Relaxed crystal structures

Y5Zr3N8 (R-3m), relaxed in r2SCAN:
{"group": "R-3m", "cell": {"a": 6.719, "c": 16.553}, "sites": [["Y", "3a", 0, 0, 0], ["Y", "3b", 0, 0, 0.5], ["Y", "9d", 0.5, 0, 0.5], ["Zr", "9e", 0.5, 0, 0], ["N", "6c", 0, 0, 0.2561], ["N", "18h", 0.1618, 0.8382, 0.5882]]}

Y4HfN5 (I4), relaxed in r2SCAN:
{"group": "I4", "cell": {"a": 7.597, "c": 4.814}, "sites": [["Y", "8c", 0.1005, 0.2993, 0], ["Hf", "2a", 0, 0, 0.5067], ["N", "2a", 0, 0, -0.0091], ["N", "8c", 0.0942, 0.2839, 0.5002]]}

Y4HfN5 (C2/m), relaxed in r2SCAN:
{"group": "C2/m", "cell": {"a": 11.289, "b": 3.389, "c": 8.346, "beta": 119.64}, "sites": [["Hf", "2a", 0, 0, 0], ["Y", "4i", 0.2004, 0, 0.8021], ["Y", "4i", 0.4002, 0, 0.6017], ["N", "4i", 0.1914, 0, 0.2838], ["N", "4i", 0.5914, 0, 0.9082], ["N", "2c", 0, 0, 0.5]]}

Y5ZrN6 (C2/m), relaxed in r2SCAN:
{"group": "C2/m", "cell": {"a": 5.916, "b": 10.249, "c": 5.915, "beta": 109.47}, "sites": [["Y", "2a", 0, 0, 0], ["Y", "4g", 0, 0.3339, 0], ["Y", "4h", 0, 0.1667, 0.5], ["Zr", "2d", 0, 0.5, 0.5], ["N", "4i", 0.261, 0, 0.7422], ["N", "8j", 0.2404, 0.3402, 0.7417]]}

Y5ZrN6 (C2/m), relaxed in r2SCAN:
{"group": "C2/m", "cell": {"a": 17.753, "b": 3.411, "c": 5.919, "beta": 109.36}, "sites": [["Zr", "2a", 0, 0, 0], ["Y", "4i", 0.3339, 0, -0.0007], ["Y", "2d", 0, 0.5, 0.5], ["Y", "4i", 0.1663, 0, 0.4987], ["N", "4i", 0.0797, 0, 0.7605], ["N", "4i", 0.5772, 0, 0.2329], ["N", "4i", 0.2511, 0, 0.2547]]}

Y8CN3 (R-3m), relaxed in r2SCAN:
{"group": "R-3m", "cell": {"a": 7.097, "c": 17.857}, "sites": [["Y", "6c", 0, 0, 0.2597], ["Y", "18h", 0.1655, 0.8345, 0.5918], ["C", "3a", 0, 0, 0], ["N", "9e", 0.5, 0, 0]]}

Y2N (R-3m), relaxed in r2SCAN:
{"group": "R-3m", "cell": {"a": 3.519, "c": 17.756}, "sites": [["Y", "6c", 0, 0, 0.2588], ["N", "3a", 0, 0, 0]]}
